Relaxed surfaces of PdSe2 (Pbca)

Miller indices refer to the conventional cell with roughly a = 5.8 Å, b = 5.9 Å, c = 8.0 Å. A slab's termination, or an adsorbate's site, needn't be the most stable one. Unless it was free, the lattice is the bulk crystal's, which may come from another functional.

A (001) slab (4 Pd and 8 Se atoms), relaxed in RPBE:
12
Lattice="5.7626 0 0 0 5.9049 0 0 0 19.8569" pbc="T T F"
Se 0.628 0.697 6.078
Se 2.254 3.649 6.078
Pd 2.882 0 6.843
Pd 0 2.953 6.843
Se 3.509 2.255 7.609
Se 5.135 5.208 7.609
Se 0.627 2.255 12.248
Se 2.254 5.208 12.248
Pd 0 0 13.014
Pd 2.881 2.953 13.014
Se 3.509 0.697 13.779
Se 5.135 3.649 13.779

A (001) slab with O added as an adsorbate (1 O, 8 Pd and 16 Se atoms), relaxed in RPBE with the first 12 atoms held:
25
Lattice="5.7626 5.9049 0 -5.7626 5.9049 0 0 0 19.8569" pbc="T T F"
Se 0.628 0.697 4.828
Se -3.509 3.649 4.828
Se 2.254 3.649 4.828
Se 0.628 6.602 4.828
Pd 0 2.953 5.593
Pd -2.881 5.905 5.593
Pd 2.882 5.905 5.593
Pd 0 8.858 5.593
Se -0.627 5.208 6.359
Se -2.254 8.16 6.359
Se 3.509 8.16 6.359
Se -0.627 11.113 6.359
Se 2.204 4.729 10.995
Se 0.54 1.743 11.135
Se -3.483 4.752 11.301
Se 0.629 7.625 11.303
Pd -2.977 8.377 11.922
Pd -0.058 11.278 11.866
Pd 2.88 8.392 12.019
Pd 0.173 5.346 12.169
Se 3.464 6.056 12.591
Se -0.706 9.05 12.73
Se -0.584 3.072 12.799
Se -2.887 6.276 13.144
O -1.271 5.833 13.602

A (001) slab with O added as an adsorbate (1 O, 8 Pd and 16 Se atoms), relaxed in RPBE with the first 12 atoms held:
25
Lattice="5.7626 5.9049 0 -5.7626 5.9049 0 0 0 19.8569" pbc="T T F"
Se 0.628 0.697 4.828
Se -3.509 3.649 4.828
Se 2.254 3.649 4.828
Se 0.628 6.602 4.828
Pd 0 2.953 5.593
Pd -2.881 5.905 5.593
Pd 2.882 5.905 5.593
Pd 0 8.858 5.593
Se -0.627 5.208 6.359
Se -2.254 8.16 6.359
Se 3.509 8.16 6.359
Se -0.627 11.113 6.359
Se -3.525 5.215 11.016
Se 0.635 2.301 11.118
Se 2.305 5.256 11.1
Se 0.635 8.185 11.096
Pd -2.864 2.992 11.832
Pd 0.021 0.035 11.86
Pd 2.884 3.009 11.912
Pd 0.048 5.917 11.892
Se -2.187 6.66 12.557
Se 3.539 6.652 12.638
Se -0.595 9.596 12.643
Se -0.626 3.669 12.662
O -2.557 6.27 14.129

A (001) slab (8 Pd and 16 Se atoms), relaxed in RPBE with the first 12 atoms held:
24
Lattice="5.7626 5.9049 0 -5.7626 5.9049 0 0 0 19.8569" pbc="T T F"
Se 0.628 0.697 4.828
Se -3.509 3.649 4.828
Se 2.254 3.649 4.828
Se 0.628 6.602 4.828
Pd 0 2.953 5.593
Pd -2.881 5.905 5.593
Pd 2.882 5.905 5.593
Pd 0 8.858 5.593
Se -0.627 5.208 6.359
Se -2.254 8.16 6.359
Se 3.509 8.16 6.359
Se -0.627 11.113 6.359
Se 0.529 1.759 11.47
Se -3.607 4.711 11.469
Se 2.156 4.712 11.471
Se 0.529 7.664 11.47
Pd -0.098 5.408 12.237
Pd -2.979 8.361 12.236
Pd 2.783 8.36 12.236
Pd -0.098 11.313 12.237
Se -0.725 3.152 13.002
Se -2.352 6.104 13.002
Se 3.411 6.105 13.004
Se -0.725 9.057 13.003

A (001) slab with CO added as an adsorbate (1 C, 1 O, 8 Pd and 16 Se atoms), relaxed in RPBE with the first 12 atoms held:
26
Lattice="5.7626 5.9049 0 -5.7626 5.9049 0 0 0 19.8569" pbc="T T F"
Se 0.628 0.697 4.828
Se -3.509 3.649 4.828
Se 2.254 3.649 4.828
Se 0.628 6.602 4.828
Pd 0 2.953 5.593
Pd -2.881 5.905 5.593
Pd 2.882 5.905 5.593
Pd 0 8.858 5.593
Se -0.627 5.208 6.359
Se -2.254 8.16 6.359
Se 3.509 8.16 6.359
Se -0.627 11.113 6.359
Se 0.597 2.285 11.174
Se -3.539 5.237 11.172
Se 2.224 5.237 11.173
Se 0.597 8.19 11.173
Pd 2.851 2.981 11.94
Pd -0.031 5.934 11.939
Pd 5.732 5.934 11.939
Pd 2.851 8.886 11.939
Se -0.658 3.678 12.705
Se -2.285 6.63 12.706
Se 3.478 6.63 12.706
Se -0.658 9.583 12.705
O -0.563 7.485 16.628
C 0.422 7.106 17.06
